Relaxed structures from a DFT study of these cases:
- the reaction Hf(OCH3)3* + F* + CH3OH(g) → Hf(OCH3)4* + HF(g) at a top Hf atom (originally bonded to 5 F and 1 O) on amorphous HfO2 with 6.7 F per nm²
- the reaction Hf(OCH3)4* → Hf vacancy + Hf(OCH3)4(g) at a top Hf atom (originally bonded to 5 F and 1 O) on amorphous HfO2 with 6.7 F per nm²
- the reaction Hf* + 4 F* → Hf vacancy + HfF4(g) at a top Hf atom (originally bonded to 5 F and 1 O) on amorphous HfO2 with 6.7 F per nm²
- the reaction Hf* + 4 F* + 4 CH3OH(g) → Hf vacancy + Hf(OCH3)4(g) + 4 HF(g) at a top Hf atom (originally bonded to 5 F and 1 O) on amorphous HfO2 with 6.7 F per nm²
- the reaction Hf(OCH3)3* + F* + Si(CH3)3(OCH3)(g) → Hf(OCH3)4* + SiF(CH3)3(g) at a top Hf atom (originally bonded to 5 F and 1 O) on amorphous HfO2 with 6.7 F per nm²
- the reaction Hf* + 4 F* + 4 Si(CH3)3(OCH3)(g) → Hf vacancy + Hf(OCH3)4(g) + 4 SiF(CH3)3(g) at a top Hf atom (originally bonded to 5 F and 1 O) on amorphous HfO2 with 6.7 F per nm²
- a top Hf atom (originally bonded to 5 F and 1 O) carrying 3 OCH3 (the surface has 3 F fewer) on amorphous HfO2 with 6.7 F per nm²
- a top Hf atom (originally bonded to 5 F and 1 O) carrying 4 OCH3 (the surface has 4 F fewer) on amorphous HfO2 with 6.7 F per nm²

They can include metastable forms and reference structures, such as a clean host or a free molecule. Learned potentials proposed many of the starting structures, and made any amorphous part.

A slab (C4F4H18Hf28O59), relaxed in r2SCAN+rVV10 with the first 49 atoms held:
113
Lattice="11.0452 0 0 -0.3012 10.8186 0 0 0 32.5" pbc="T T F"
H 3.936 6.808 6
O 4.147 7.473 6.655
H 0.503 1.544 7.021
H 2.618 3.776 7.005
O 1.034 0.885 7.479
O 1.971 3.436 7.627
H 6.892 8.544 7.691
O 1.544 9.102 7.869
O 9.528 8.735 8.066
Hf 3.057 7.979 8.209
H 4.377 10.627 8.22
O 2.018 6.307 8.3
O 4.565 9.685 8.312
O 6.901 8.257 8.61
Hf -0.088 9.996 8.559
O 10.165 4.413 8.75
Hf 2.333 1.742 8.914
O 4.261 1.958 8.916
Hf 1.026 4.792 8.981
H 6.879 6.044 8.958
O 9.872 0.572 9.287
O 6.962 5.309 9.578
O 7.571 2.533 9.751
Hf 8.725 8.243 9.782
O 1.72 0.124 9.932
Hf 5.617 9.168 10.042
O 1.548 3.061 10.13
Hf 8.717 4.309 10.109
O 3.958 7.954 10.117
Hf 5.618 2.347 10.356
O 9.403 6.454 10.389
O 10.53 9.066 10.431
O 5.564 0.263 10.567
Hf 8.797 1.012 10.78
O 7.66 9.826 10.836
O 0.983 5.385 10.872
O 5.046 4.194 10.951
O 6.887 7.56 10.973
O 9.74 2.813 11.216
Hf 6.206 5.764 11.69
O 1.466 8.172 11.661
Hf 0.733 10.249 11.7
Hf -0.152 6.857 11.828
Hf 0.517 3.438 11.92
O 7.726 4.499 11.956
O 4.279 2.079 12.061
O 6.846 1.814 12.203
Hf 3.387 7.977 12.179
O 5.192 9.052 12.168
O 9.959 0.186 12.267
O 4.177 6.143 12.334
O 0.989 1.493 12.37
O 10.303 5.048 12.596
O 2.764 10.206 12.58
Hf 5.154 0.318 12.652
Hf 4.057 3.985 12.834
O 9.393 8.111 12.83
Hf 7.381 8.698 12.756
O 2.063 4.049 13.163
O 6.775 6.852 13.43
O 6.719 10.466 13.482
Hf 7.422 3.159 13.589
O 5.817 4.377 13.601
O 0.421 9.905 13.744
O 0.371 6.88 13.944
Hf 10.755 1.058 14.005
O -0.063 3.15 14.218
O 3.012 8.13 14.237
O 8.824 1.737 14.335
O 4.479 0.017 14.568
Hf 10.289 5.152 14.578
O 3.862 2.783 14.702
O 8.346 4.693 14.711
Hf 10.115 8.573 14.785
Hf 2.227 10.075 14.757
O 6.443 1.87 14.946
O 7.83 8.68 14.921
O 1.546 1.232 15.101
Hf 1.895 3.32 15.091
O 3.392 5.31 15.085
Hf 7.835 0.169 15.162
Hf 7.376 6.484 15.258
Hf 1.971 6.79 15.371
O 9.547 10.489 15.376
O 9.396 6.798 15.634
O 0.841 5.019 15.799
Hf 4.754 1.537 15.926
O 1.005 8.615 15.86
H 5.096 8.867 15.883
F 6.428 4.807 16.225
O 5.674 6.943 16.417
F 3.362 0.11 16.702
F 6.532 0.198 16.758
Hf 4.45 5.019 16.808
C 5.337 8.282 16.773
O 2.83 3.488 16.996
O 2.892 6.561 17.218
H 6.172 8.749 17.295
O 5.245 2.936 17.401
H 4.476 8.29 17.439
H 7.326 2.923 17.508
H 1.673 2.252 18.186
C 6.451 2.892 18.165
C 2.212 3.202 18.249
H 2.128 8.144 18.304
H 1.514 4.001 18.514
C 2.489 7.125 18.466
F 4.645 5.299 18.718
H 6.477 1.972 18.751
H 6.481 3.746 18.843
H 1.681 6.527 18.898
H 2.98 3.122 19.021
H 3.33 7.126 19.158

A slab (C4F4H18Hf28O59), relaxed in r2SCAN+rVV10 with the first 49 atoms held:
113
Lattice="11.0452 0 0 -0.3012 10.8186 0 0 0 32.5" pbc="T T F"
H 3.936 6.808 6
O 4.147 7.473 6.655
H 0.503 1.544 7.021
H 2.618 3.776 7.005
O 1.034 0.885 7.479
O 1.971 3.436 7.627
H 6.892 8.544 7.691
O 1.544 9.102 7.869
O 9.528 8.735 8.066
Hf 3.057 7.979 8.209
H 4.377 10.627 8.22
O 2.018 6.307 8.3
O 4.565 9.685 8.312
O 6.901 8.257 8.61
Hf -0.088 9.996 8.559
O 10.165 4.413 8.75
Hf 2.333 1.742 8.914
O 4.261 1.958 8.916
Hf 1.026 4.792 8.981
H 6.879 6.044 8.958
O 9.872 0.572 9.287
O 6.962 5.309 9.578
O 7.571 2.533 9.751
Hf 8.725 8.243 9.782
O 1.72 0.124 9.932
Hf 5.617 9.168 10.042
O 1.548 3.061 10.13
Hf 8.717 4.309 10.109
O 3.958 7.954 10.117
Hf 5.618 2.347 10.356
O 9.403 6.454 10.389
O 10.53 9.066 10.431
O 5.564 0.263 10.567
Hf 8.797 1.012 10.78
O 7.66 9.826 10.836
O 0.983 5.385 10.872
O 5.046 4.194 10.951
O 6.887 7.56 10.973
O 9.74 2.813 11.216
Hf 6.206 5.764 11.69
O 1.466 8.172 11.661
Hf 0.733 10.249 11.7
Hf -0.152 6.857 11.828
Hf 0.517 3.438 11.92
O 7.726 4.499 11.956
O 4.279 2.079 12.061
O 6.846 1.814 12.203
Hf 3.387 7.977 12.179
O 5.192 9.052 12.168
O 9.959 0.182 12.269
O 4.172 6.135 12.344
O 0.992 1.493 12.363
Hf 5.175 0.317 12.645
O 10.28 5.043 12.601
O 2.765 10.197 12.583
Hf 7.382 8.689 12.747
Hf 4.053 3.968 12.825
O 9.41 8.106 12.804
O 2.057 4.045 13.156
O 6.752 6.885 13.474
O 6.722 10.463 13.477
Hf 7.428 3.18 13.592
O 5.805 4.333 13.588
O 0.432 9.91 13.733
O 0.395 6.862 13.919
Hf 10.753 1.063 13.999
O -0.072 3.148 14.202
O 3.014 8.105 14.242
O 8.825 1.745 14.333
O 4.486 -0.001 14.555
Hf 10.249 5.143 14.584
O 3.831 2.749 14.714
Hf 2.236 10.078 14.747
Hf 10.145 8.61 14.753
O 6.453 1.859 14.94
O 8.288 4.711 14.864
O 7.911 8.737 14.858
O 1.537 1.222 15.094
Hf 1.864 3.323 15.077
Hf 7.853 0.157 15.154
O 3.262 5.21 15.177
Hf 7.479 6.657 15.36
Hf 1.935 6.793 15.355
O 9.579 10.517 15.388
O 9.492 6.836 15.6
O 0.782 5.004 15.817
O 1.009 8.628 15.85
Hf 4.766 1.504 15.895
F 5.891 5.448 16.083
F 3.357 0.111 16.695
F 6.507 0.109 16.709
H 7.34 3.348 17.01
Hf 4.163 4.87 16.99
O 2.7 3.336 17.089
F 7.015 7.423 17.087
O 2.923 6.654 17.206
O 5.306 3.014 17.287
C 6.634 3.111 17.813
H 1.664 1.814 18.025
H 2.112 8.324 18.106
H 6.915 2.163 18.275
C 2.057 2.808 18.253
C 2.843 7.543 18.323
H 3.818 8 18.498
H 1.242 3.469 18.559
H 6.667 3.9 18.565
O 4.706 5.327 18.785
H 2.783 2.726 19.064
H 2.538 6.991 19.213
H 5.966 6.783 19.495
C 5.279 6.013 19.859
H 5.839 5.317 20.494
H 4.512 6.489 20.479

A slab (C4F4H18Hf28O59), relaxed in r2SCAN+rVV10 with the first 49 atoms held:
113
Lattice="11.0452 0 0 -0.3012 10.8186 0 0 0 32.5" pbc="T T F"
H 3.936 6.808 6
O 4.147 7.473 6.655
H 0.503 1.544 7.021
H 2.618 3.776 7.005
O 1.034 0.885 7.479
O 1.971 3.436 7.627
H 6.892 8.544 7.691
O 1.544 9.102 7.869
O 9.528 8.735 8.066
Hf 3.057 7.979 8.209
H 4.377 10.627 8.22
O 2.018 6.307 8.3
O 4.565 9.685 8.312
O 6.901 8.257 8.61
Hf -0.088 9.996 8.559
O 10.165 4.413 8.75
Hf 2.333 1.742 8.914
O 4.261 1.958 8.916
Hf 1.026 4.792 8.981
H 6.879 6.044 8.958
O 9.872 0.572 9.287
O 6.962 5.309 9.578
O 7.571 2.533 9.751
Hf 8.725 8.243 9.782
O 1.72 0.124 9.932
Hf 5.617 9.168 10.042
O 1.548 3.061 10.13
Hf 8.717 4.309 10.109
O 3.958 7.954 10.117
Hf 5.618 2.347 10.356
O 9.403 6.454 10.389
O 10.53 9.066 10.431
O 5.564 0.263 10.567
Hf 8.797 1.012 10.78
O 7.66 9.826 10.836
O 0.983 5.385 10.872
O 5.046 4.194 10.951
O 6.887 7.56 10.973
O 9.74 2.813 11.216
Hf 6.206 5.764 11.69
O 1.466 8.172 11.661
Hf 0.733 10.249 11.7
Hf -0.152 6.857 11.828
Hf 0.517 3.438 11.92
O 7.726 4.499 11.956
O 4.279 2.079 12.061
O 6.846 1.814 12.203
Hf 3.387 7.977 12.179
O 5.192 9.052 12.168
O 9.947 0.189 12.272
O 4.173 6.14 12.348
O 0.985 1.498 12.353
O 10.296 5.043 12.601
O 2.767 10.188 12.585
Hf 5.169 0.318 12.654
Hf 4.025 3.977 12.791
O 9.401 8.108 12.819
Hf 7.384 8.702 12.755
O 2.04 4.129 13.184
O 6.803 6.856 13.416
O 6.681 10.444 13.541
Hf 7.374 3.167 13.617
O 5.765 4.374 13.64
O 0.415 9.887 13.721
O 0.384 6.862 13.945
Hf 10.749 1.064 13.995
O -0.047 3.146 14.236
O 3.001 8.087 14.239
O 8.81 1.78 14.346
O 3.766 2.765 14.527
O 4.425 0.129 14.556
Hf 10.286 5.139 14.582
O 8.313 4.724 14.718
Hf 2.212 10.096 14.741
Hf 10.137 8.588 14.772
O 7.901 8.687 14.922
O 1.547 1.177 15.029
O 6.387 1.88 15.033
Hf 1.887 3.33 15.12
Hf 7.87 0.204 15.2
Hf 7.47 6.581 15.279
O 3.34 5.197 15.402
Hf 1.948 6.806 15.403
H 5.382 9.146 15.412
O 9.577 10.515 15.363
O 9.472 6.806 15.647
O 0.827 5.01 15.843
Hf 4.573 1.67 15.878
O 0.988 8.618 15.858
O 5.566 7.209 16.092
C 5.261 8.578 16.333
F 3.395 0.06 16.688
H 4.23 8.686 16.655
F 2.77 2.685 16.876
F 5.116 3.436 16.903
H 7.596 3.447 16.924
O 6.821 5.385 16.893
Hf 4.642 5.5 16.909
F 6.97 0.245 16.963
H 5.911 8.976 17.112
O 2.956 6.901 17.228
C 7.587 4.358 17.524
H 8.613 4.711 17.663
H 2.337 8.687 18.076
C 2.713 7.709 18.381
H 7.148 4.142 18.499
O 4.525 5.325 18.823
H 3.637 7.827 18.949
H 1.97 7.225 19.018
H 2.69 4.957 19.706
C 3.763 4.889 19.912
H 3.998 3.845 20.145
H 3.986 5.499 20.793

A slab (C4F4H18Hf28O59), relaxed in r2SCAN+rVV10 with the first 49 atoms held:
113
Lattice="11.0452 0 0 -0.3012 10.8186 0 0 0 32.5" pbc="T T F"
H 3.936 6.808 6
O 4.147 7.473 6.655
H 0.503 1.544 7.021
H 2.618 3.776 7.005
O 1.034 0.885 7.479
O 1.971 3.436 7.627
H 6.892 8.544 7.691
O 1.544 9.102 7.869
O 9.528 8.735 8.066
Hf 3.057 7.979 8.209
H 4.377 10.627 8.22
O 2.018 6.307 8.3
O 4.565 9.685 8.312
O 6.901 8.257 8.61
Hf -0.088 9.996 8.559
O 10.165 4.413 8.75
Hf 2.333 1.742 8.914
O 4.261 1.958 8.916
Hf 1.026 4.792 8.981
H 6.879 6.044 8.958
O 9.872 0.572 9.287
O 6.962 5.309 9.578
O 7.571 2.533 9.751
Hf 8.725 8.243 9.782
O 1.72 0.124 9.932
Hf 5.617 9.168 10.042
O 1.548 3.061 10.13
Hf 8.717 4.309 10.109
O 3.958 7.954 10.117
Hf 5.618 2.347 10.356
O 9.403 6.454 10.389
O 10.53 9.066 10.431
O 5.564 0.263 10.567
Hf 8.797 1.012 10.78
O 7.66 9.826 10.836
O 0.983 5.385 10.872
O 5.046 4.194 10.951
O 6.887 7.56 10.973
O 9.74 2.813 11.216
Hf 6.206 5.764 11.69
O 1.466 8.172 11.661
Hf 0.733 10.249 11.7
Hf -0.152 6.857 11.828
Hf 0.517 3.438 11.92
O 7.726 4.499 11.956
O 4.279 2.079 12.061
O 6.846 1.814 12.203
Hf 3.387 7.977 12.179
O 5.192 9.052 12.168
O 9.947 0.188 12.271
O 0.981 1.496 12.357
O 4.172 6.141 12.351
O 10.298 5.04 12.607
O 2.766 10.196 12.588
Hf 5.161 0.321 12.653
Hf 4.034 3.969 12.809
O 9.399 8.109 12.823
Hf 7.381 8.695 12.754
O 2.047 4.106 13.188
O 6.815 6.843 13.406
O 6.701 10.458 13.514
Hf 7.389 3.181 13.6
O 5.776 4.388 13.646
O 0.41 9.888 13.727
O 0.384 6.857 13.942
Hf 10.742 1.058 14
O -0.045 3.139 14.245
O 2.998 8.093 14.234
O 8.804 1.777 14.344
O 3.786 2.728 14.537
O 4.455 0.088 14.567
Hf 10.296 5.136 14.591
O 8.32 4.724 14.736
Hf 2.219 10.086 14.748
Hf 10.131 8.595 14.775
O 7.873 8.686 14.92
O 1.541 1.168 15.038
O 6.396 1.905 14.972
Hf 1.907 3.301 15.122
Hf 7.814 0.223 15.177
Hf 7.468 6.586 15.272
O 3.356 5.186 15.369
Hf 1.955 6.806 15.391
O 9.535 10.515 15.369
O 9.472 6.814 15.648
O 0.847 5.001 15.841
Hf 4.624 1.62 15.893
O 0.981 8.608 15.855
O 5.541 7.226 16.022
F 3.387 0.015 16.679
F 6.573 0.247 16.802
H 4.879 9.019 16.821
F 2.816 2.658 16.879
F 5.165 3.436 16.855
O 6.835 5.444 16.943
Hf 4.649 5.488 16.864
H 7.66 3.534 17.003
C 5.594 8.228 17.045
H 6.593 8.665 17.106
O 2.977 6.914 17.2
C 7.607 4.443 17.605
H 8.618 4.822 17.775
H 5.366 7.809 18.034
H 2.782 8.767 18.115
C 2.661 7.707 18.344
H 7.14 4.214 18.564
H 1.624 7.532 18.637
O 4.473 5.261 18.78
H 3.318 7.425 19.168
H 2.542 5.027 19.492
H 3.585 3.6 19.616
C 3.568 4.692 19.688
H 3.835 4.98 20.709

A slab (C4F4H18Hf28O59), relaxed in r2SCAN+rVV10 with the first 49 atoms held:
113
Lattice="11.0452 0 0 -0.3012 10.8186 0 0 0 32.5" pbc="T T F"
H 3.936 6.808 6
O 4.147 7.473 6.655
H 0.503 1.544 7.021
H 2.618 3.776 7.005
O 1.034 0.885 7.479
O 1.971 3.436 7.627
H 6.892 8.544 7.691
O 1.544 9.102 7.869
O 9.528 8.735 8.066
Hf 3.057 7.979 8.209
H 4.377 10.627 8.22
O 2.018 6.307 8.3
O 4.565 9.685 8.312
O 6.901 8.257 8.61
Hf -0.088 9.996 8.559
O 10.165 4.413 8.75
Hf 2.333 1.742 8.914
O 4.261 1.958 8.916
Hf 1.026 4.792 8.981
H 6.879 6.044 8.958
O 9.872 0.572 9.287
O 6.962 5.309 9.578
O 7.571 2.533 9.751
Hf 8.725 8.243 9.782
O 1.72 0.124 9.932
Hf 5.617 9.168 10.042
O 1.548 3.061 10.13
Hf 8.717 4.309 10.109
O 3.958 7.954 10.117
Hf 5.618 2.347 10.356
O 9.403 6.454 10.389
O 10.53 9.066 10.431
O 5.564 0.263 10.567
Hf 8.797 1.012 10.78
O 7.66 9.826 10.836
O 0.983 5.385 10.872
O 5.046 4.194 10.951
O 6.887 7.56 10.973
O 9.74 2.813 11.216
Hf 6.206 5.764 11.69
O 1.466 8.172 11.661
Hf 0.733 10.249 11.7
Hf -0.152 6.857 11.828
Hf 0.517 3.438 11.92
O 7.726 4.499 11.956
O 4.279 2.079 12.061
O 6.846 1.814 12.203
Hf 3.387 7.977 12.179
O 5.192 9.052 12.168
O 9.988 0.183 12.223
O 4.155 6.138 12.348
O 1.006 1.51 12.38
O 10.3 5.054 12.623
O 2.754 10.176 12.577
Hf 5.242 0.321 12.668
Hf 4.052 3.951 12.795
O 9.377 8.101 12.827
Hf 7.345 8.72 12.801
O 2.062 4.1 13.195
O 6.731 6.861 13.425
Hf 7.417 3.175 13.595
O 5.793 4.379 13.605
O 6.686 10.437 13.618
O 0.426 9.882 13.728
O 0.395 6.883 13.935
Hf 10.699 1.034 13.971
O -0.08 3.136 14.214
O 8.807 1.763 14.286
O 3.023 8.142 14.269
O 4.367 0.23 14.497
Hf 10.326 5.132 14.603
O 3.826 2.876 14.664
Hf 2.235 10.14 14.7
O 8.334 4.686 14.789
Hf 10.078 8.56 14.759
O 6.446 1.959 15.005
O 7.864 8.567 14.965
O 1.495 1.198 15.091
Hf 1.864 3.217 15.057
F 3.517 5.447 15.18
Hf 7.457 6.522 15.24
O 9.527 10.453 15.245
Hf 7.85 0.327 15.387
Hf 1.9 6.934 15.4
O 9.508 6.759 15.665
O 0.968 5.015 15.752
O 0.978 8.625 15.891
Hf 4.724 1.617 15.955
O 6.047 6.046 16.518
F 6.075 0.059 16.579
F 3.315 0.177 16.676
O 2.906 3.321 16.947
H 7.489 3.457 17.031
F 8.453 0.943 17.143
Hf 4.436 5.083 17.086
O 5.432 3.2 17.241
O 2.97 6.722 17.207
C 6.752 3.25 17.81
H 1.543 2.163 18.006
C 2.173 3.047 18.149
H 2.235 8.444 18.088
H 6.994 2.292 18.265
C 2.865 7.59 18.341
H 1.546 3.903 18.412
H 6.785 4.04 18.564
H 3.857 7.949 18.621
H 2.873 2.849 18.965
O 4.495 5.23 18.982
H 2.426 7.051 19.183
C 4.469 5.427 20.358
H 4.755 6.453 20.61
H 3.467 5.241 20.76
H 5.168 4.744 20.852

A slab (C4F4H18Hf28O59), relaxed in r2SCAN+rVV10 with the first 49 atoms held:
113
Lattice="11.0452 0 0 -0.3012 10.8186 0 0 0 32.5" pbc="T T F"
H 3.936 6.808 6
O 4.147 7.473 6.655
H 0.503 1.544 7.021
H 2.618 3.776 7.005
O 1.034 0.885 7.479
O 1.971 3.436 7.627
H 6.892 8.544 7.691
O 1.544 9.102 7.869
O 9.528 8.735 8.066
Hf 3.057 7.979 8.209
H 4.377 10.627 8.22
O 2.018 6.307 8.3
O 4.565 9.685 8.312
O 6.901 8.257 8.61
Hf -0.088 9.996 8.559
O 10.165 4.413 8.75
Hf 2.333 1.742 8.914
O 4.261 1.958 8.916
Hf 1.026 4.792 8.981
H 6.879 6.044 8.958
O 9.872 0.572 9.287
O 6.962 5.309 9.578
O 7.571 2.533 9.751
Hf 8.725 8.243 9.782
O 1.72 0.124 9.932
Hf 5.617 9.168 10.042
O 1.548 3.061 10.13
Hf 8.717 4.309 10.109
O 3.958 7.954 10.117
Hf 5.618 2.347 10.356
O 9.403 6.454 10.389
O 10.53 9.066 10.431
O 5.564 0.263 10.567
Hf 8.797 1.012 10.78
O 7.66 9.826 10.836
O 0.983 5.385 10.872
O 5.046 4.194 10.951
O 6.887 7.56 10.973
O 9.74 2.813 11.216
Hf 6.206 5.764 11.69
O 1.466 8.172 11.661
Hf 0.733 10.249 11.7
Hf -0.152 6.857 11.828
Hf 0.517 3.438 11.92
O 7.726 4.499 11.956
O 4.279 2.079 12.061
O 6.846 1.814 12.203
Hf 3.387 7.977 12.179
O 5.192 9.052 12.168
O 9.989 0.183 12.223
O 4.155 6.138 12.347
O 1.007 1.51 12.38
O 10.3 5.054 12.623
O 2.754 10.176 12.578
Hf 5.241 0.321 12.668
Hf 4.051 3.952 12.794
O 9.377 8.101 12.827
Hf 7.345 8.721 12.802
O 2.062 4.1 13.194
O 6.732 6.861 13.425
Hf 7.416 3.175 13.595
O 5.793 4.38 13.604
O 6.685 10.436 13.62
O 0.426 9.882 13.729
O 0.395 6.882 13.936
Hf 10.698 1.033 13.971
O -0.08 3.136 14.212
O 8.807 1.764 14.285
O 3.024 8.143 14.27
O 4.365 0.232 14.497
Hf 10.326 5.131 14.603
O 3.826 2.878 14.662
Hf 2.235 10.14 14.701
O 8.334 4.686 14.788
Hf 10.078 8.56 14.759
O 6.445 1.961 15.005
O 7.864 8.565 14.965
O 1.494 1.198 15.091
Hf 1.864 3.216 15.056
F 3.519 5.452 15.179
Hf 7.456 6.521 15.24
O 9.526 10.453 15.244
Hf 7.849 0.33 15.387
Hf 1.9 6.934 15.4
O 9.509 6.758 15.665
O 0.969 5.013 15.751
O 0.979 8.624 15.891
Hf 4.722 1.619 15.957
O 6.046 6.045 16.518
F 6.074 0.063 16.58
F 3.314 0.179 16.677
O 2.908 3.315 16.946
H 7.489 3.452 17.027
F 8.454 0.944 17.143
Hf 4.436 5.082 17.086
O 5.433 3.2 17.244
O 2.966 6.717 17.209
C 6.755 3.251 17.809
H 1.559 2.141 18.005
C 2.175 3.034 18.147
H 2.215 8.426 18.102
H 6.996 2.295 18.269
H 1.534 3.883 18.403
C 2.819 7.555 18.361
H 6.793 4.045 18.559
H 3.8 7.887 18.702
H 2.874 2.85 18.966
O 4.502 5.232 18.981
H 2.329 7 19.164
C 4.547 5.438 20.357
H 5.112 6.345 20.594
H 5.033 4.59 20.85
H 3.538 5.543 20.769

A slab (C4F4H18Hf28O59), relaxed in r2SCAN+rVV10 with the first 49 atoms held:
113
Lattice="11.0452 0 0 -0.3012 10.8186 0 0 0 32.5" pbc="T T F"
H 3.936 6.808 6
O 4.147 7.473 6.655
H 0.503 1.544 7.021
H 2.618 3.776 7.005
O 1.034 0.885 7.479
O 1.971 3.436 7.627
H 6.892 8.544 7.691
O 1.544 9.102 7.869
O 9.528 8.735 8.066
Hf 3.057 7.979 8.209
H 4.377 10.627 8.22
O 2.018 6.307 8.3
O 4.565 9.685 8.312
O 6.901 8.257 8.61
Hf -0.088 9.996 8.559
O 10.165 4.413 8.75
Hf 2.333 1.742 8.914
O 4.261 1.958 8.916
Hf 1.026 4.792 8.981
H 6.879 6.044 8.958
O 9.872 0.572 9.287
O 6.962 5.309 9.578
O 7.571 2.533 9.751
Hf 8.725 8.243 9.782
O 1.72 0.124 9.932
Hf 5.617 9.168 10.042
O 1.548 3.061 10.13
Hf 8.717 4.309 10.109
O 3.958 7.954 10.117
Hf 5.618 2.347 10.356
O 9.403 6.454 10.389
O 10.53 9.066 10.431
O 5.564 0.263 10.567
Hf 8.797 1.012 10.78
O 7.66 9.826 10.836
O 0.983 5.385 10.872
O 5.046 4.194 10.951
O 6.887 7.56 10.973
O 9.74 2.813 11.216
Hf 6.206 5.764 11.69
O 1.466 8.172 11.661
Hf 0.733 10.249 11.7
Hf -0.152 6.857 11.828
Hf 0.517 3.438 11.92
O 7.726 4.499 11.956
O 4.279 2.079 12.061
O 6.846 1.814 12.203
Hf 3.387 7.977 12.179
O 5.192 9.052 12.168
O 9.973 0.181 12.25
O 1.001 1.508 12.369
O 4.162 6.143 12.351
O 10.296 5.056 12.622
O 2.794 10.212 12.574
Hf 5.154 0.314 12.676
Hf 7.37 8.701 12.733
Hf 4.046 3.953 12.802
O 9.394 8.103 12.802
O 2.058 4.108 13.19
O 6.74 6.874 13.413
O 6.694 10.435 13.494
Hf 7.39 3.146 13.626
O 5.791 4.371 13.615
O 0.435 9.909 13.734
O 0.388 6.891 13.926
Hf 10.73 1.063 13.986
O -0.071 3.157 14.218
O 8.829 1.767 14.311
O 3.001 8.154 14.259
O 4.445 0.183 14.594
O 3.817 2.874 14.64
Hf 10.318 5.142 14.599
Hf 2.26 10.145 14.746
O 8.319 4.714 14.795
Hf 10.116 8.595 14.75
O 7.895 8.666 14.885
O 6.473 1.798 15.031
O 1.507 1.236 15.084
Hf 1.891 3.245 15.073
F 3.509 5.475 15.131
Hf 7.859 0.151 15.171
Hf 7.479 6.582 15.223
Hf 1.888 6.946 15.409
O 9.578 10.504 15.35
O 9.51 6.81 15.649
O 0.963 5.039 15.76
O 0.942 8.623 15.887
Hf 4.729 1.676 16.046
O 6.053 6.337 16.508
F 2.87 10.795 16.602
O 5.69 3.551 16.767
F 6.617 10.693 16.846
H 7.679 3.002 16.901
O 3.012 3.349 16.924
Hf 4.512 5.21 17
O 2.997 6.81 17.171
C 6.887 3.416 17.531
H 7.212 4.394 17.896
F 4.872 1.368 17.958
H 1.636 2.229 18.012
H 2.357 8.569 18.064
C 2.324 3.069 18.157
C 3.003 7.72 18.283
H 6.707 2.75 18.377
H 4.019 8.083 18.45
H 1.763 3.951 18.478
H 3.052 2.784 18.916
O 4.58 5.194 18.895
H 2.651 7.205 19.177
C 4.475 5.166 20.284
H 3.426 5.209 20.598
H 4.913 4.243 20.675
H 5.003 6.017 20.723
